Relaxed structures: Fm-3m Rb2O(111) on Pm-3m CsBr(110)

5 cells of Rb2O(111) on 4 of CsBr(110), with [1-21] along [001]; the film is strained by +4.0% and +1.9% in the plane and −3.5% along its normal. The learned potential PET-MAD placed the film on the substrate, for up to three pairs of terminations. DFT then relaxed up to 6 Å on each side of the interface, with the rest of the substrate held and the rest of the film rigid, and the same atoms of each slab alone.

The interface (24 Br, 24 Cs, 25 O and 50 Rb atoms), relaxed in r2SCAN+rVV10:
123
Lattice="-8.5418 0 0 -4.2709 -12.0799 0 0 0 50.4" pbc="T T F"
Cs -8.541 -9.061 7.505
Cs -4.271 -9.061 7.505
Br -6.407 -6.045 7.492
Br -2.136 -6.045 7.492
Cs -8.542 -3.021 7.505
Cs -4.271 -3.021 7.505
Br -6.407 -0.004 7.492
Br -2.136 -0.004 7.492
Cs -12.802 -12.071 10.515
Cs -8.531 -12.071 10.515
Br -10.686 -9.062 10.509
Br -6.415 -9.062 10.509
Cs -8.531 -6.031 10.515
Cs -4.26 -6.031 10.515
Br -6.415 -3.022 10.509
Br -2.144 -3.022 10.509
Cs -8.542 -9.06 13.545
Cs -4.271 -9.06 13.545
Br -6.406 -6.04 13.545
Br -2.135 -6.04 13.545
Cs -8.542 -3.02 13.545
Cs -4.271 -3.02 13.545
Br -6.406 0 13.545
Br -2.135 0 13.545
Br -10.677 -9.06 16.565
Br -6.406 -9.06 16.565
Cs -8.542 -6.04 16.565
Cs -4.271 -6.04 16.565
Br -6.406 -3.02 16.565
Br -2.135 -3.02 16.565
Cs -4.271 0 16.565
Cs 0 0 16.565
Br -10.651 -12.078 19.599
Br -6.394 -12.059 19.646
Cs -4.286 -9.061 19.577
Br -6.393 -6.058 19.64
Br -10.652 -6.042 19.593
Cs -8.541 -3.098 19.606
Cs -4.272 -2.945 19.602
Cs -8.504 -9.055 19.651
Br -10.711 -9.061 22.489
Cs -4.163 -5.926 22.456
Cs -8.435 -0.121 22.471
Br -6.417 -3.091 22.585
Br -2.151 -2.949 22.576
Br -6.325 -9.052 22.819
Cs -8.485 -11.923 23.074
Cs -8.492 -6.185 23.119
Rb -5.684 -11.23 25.72
Rb -9.96 -9.039 25.714
Rb -5.681 -6.812 25.726
Rb -1.437 -3.953 25.714
Rb -5.703 -2.032 25.712
O -8.525 -6.579 26.429
O -8.523 -11.48 26.452
O -4.308 -4.263 26.765
O -8.573 -1.72 26.759
O -4.384 -9.026 26.858
Rb -11.424 -11.482 27.553
Rb -7.18 -9.027 27.625
Rb -2.88 -6.582 27.553
Rb -7.146 -4.267 27.573
Rb -2.871 -1.708 27.572
Rb -8.618 -11.46 29.465
Rb -4.31 -9.03 29.549
Rb -8.618 -6.599 29.466
Rb -4.318 -4.193 29.506
Rb -8.589 -1.785 29.506
O -11.461 -11.446 30.391
O -7.19 -9.03 30.391
O -2.919 -6.614 30.391
O -7.19 -4.198 30.391
O -2.919 -1.782 30.391
Rb -5.767 -11.445 31.317
Rb -10.038 -9.029 31.317
Rb -5.767 -6.613 31.317
Rb -1.496 -4.197 31.317
Rb -5.767 -1.781 31.317
Rb -11.461 -11.444 33.199
Rb -7.19 -9.028 33.199
Rb -2.919 -6.612 33.199
Rb -7.19 -4.196 33.199
Rb -2.919 -1.78 33.199
O -5.767 -11.446 34.127
O -10.037 -9.03 34.127
O -5.767 -6.614 34.127
O -1.496 -4.198 34.127
O -5.766 -1.782 34.127
Rb -8.615 -11.445 35.053
Rb -4.344 -9.029 35.053
Rb -8.615 -6.613 35.053
Rb -4.344 -4.197 35.053
Rb -8.615 -1.781 35.053
Rb -5.766 -11.444 36.935
Rb -10.037 -9.028 36.935
Rb -5.766 -6.612 36.935
Rb -1.496 -4.196 36.935
Rb -5.766 -1.78 36.935
O -8.614 -11.446 37.864
O -4.343 -9.03 37.864
O -8.614 -6.614 37.864
O -4.343 -4.198 37.864
O -8.614 -1.782 37.864
Rb -11.485 -11.445 38.784
Rb -7.214 -9.029 38.784
Rb -2.943 -6.613 38.784
Rb -7.214 -4.197 38.784
Rb -2.943 -1.781 38.784
Rb -8.663 -11.442 40.696
Rb -4.392 -9.026 40.696
Rb -8.663 -6.61 40.696
Rb -4.392 -4.194 40.696
Rb -8.663 -1.778 40.696
O -11.51 -11.44 41.604
O -7.239 -9.024 41.604
O -2.969 -6.608 41.604
O -7.239 -4.192 41.604
O -2.969 -1.776 41.604
Rb -5.853 -11.449 42.716
Rb -10.124 -9.033 42.716
Rb -5.853 -6.617 42.716
Rb -1.582 -4.201 42.716
Rb -5.853 -1.785 42.716

The strained slab of Fm-3m Rb2O(111) alone (25 O and 50 Rb atoms), relaxed in r2SCAN+rVV10:
75
Lattice="-8.5418 0 0 -4.2709 -12.0799 0 0 0 30.24" pbc="T T F"
Rb -5.647 -11.444 6.62
Rb -9.933 -9.029 6.617
Rb -5.662 -6.619 6.621
Rb -9.927 -4.197 6.618
Rb -5.667 -1.782 6.618
O -8.562 -11.444 7.67
O -4.288 -9.03 7.664
O -8.559 -6.614 7.665
O -4.287 -4.197 7.668
O -8.553 -1.782 7.663
Rb -11.388 -11.443 8.57
Rb -7.129 -9.033 8.563
Rb -2.852 -6.61 8.563
Rb -7.122 -4.198 8.567
Rb -2.857 -1.78 8.561
Rb -8.57 -11.445 10.472
Rb -4.304 -9.025 10.465
Rb -8.572 -6.614 10.467
Rb -4.3 -4.196 10.469
Rb -8.573 -1.78 10.465
O -11.436 -11.443 11.386
O -7.165 -9.027 11.386
O -2.894 -6.611 11.386
O -7.165 -4.195 11.386
O -2.895 -1.779 11.386
Rb -5.743 -11.442 12.312
Rb -10.014 -9.026 12.312
Rb -5.743 -6.61 12.312
Rb -10.014 -4.194 12.312
Rb -5.743 -1.778 12.312
Rb -11.436 -11.441 14.193
Rb -7.165 -9.025 14.193
Rb -2.895 -6.609 14.193
Rb -7.165 -4.193 14.193
Rb -2.894 -1.777 14.193
O -5.742 -11.443 15.122
O -10.013 -9.027 15.122
O -5.742 -6.611 15.122
O -10.013 -4.195 15.122
O -5.742 -1.779 15.122
Rb -8.59 -11.442 16.048
Rb -4.319 -9.026 16.048
Rb -8.59 -6.61 16.048
Rb -4.319 -4.194 16.048
Rb -8.59 -1.778 16.048
Rb -5.742 -11.441 17.93
Rb -10.013 -9.025 17.93
Rb -5.742 -6.609 17.93
Rb -10.013 -4.193 17.93
Rb -5.742 -1.777 17.93
O -8.589 -11.443 18.858
O -4.318 -9.027 18.858
O -8.589 -6.611 18.858
O -4.318 -4.195 18.858
O -8.589 -1.779 18.858
Rb -11.46 -11.442 19.778
Rb -7.189 -9.026 19.778
Rb -2.918 -6.61 19.778
Rb -7.189 -4.194 19.778
Rb -2.918 -1.778 19.778
Rb -8.638 -11.439 21.691
Rb -4.367 -9.023 21.691
Rb -8.638 -6.607 21.691
Rb -4.367 -4.191 21.691
Rb -8.638 -1.775 21.691
O -11.486 -11.437 22.599
O -7.215 -9.021 22.599
O -2.944 -6.605 22.599
O -7.215 -4.189 22.599
O -2.944 -1.773 22.599
Rb -5.829 -11.447 23.711
Rb -10.099 -9.031 23.711
Rb -5.829 -6.615 23.711
Rb -1.558 -4.199 23.711
Rb -5.829 -1.783 23.711
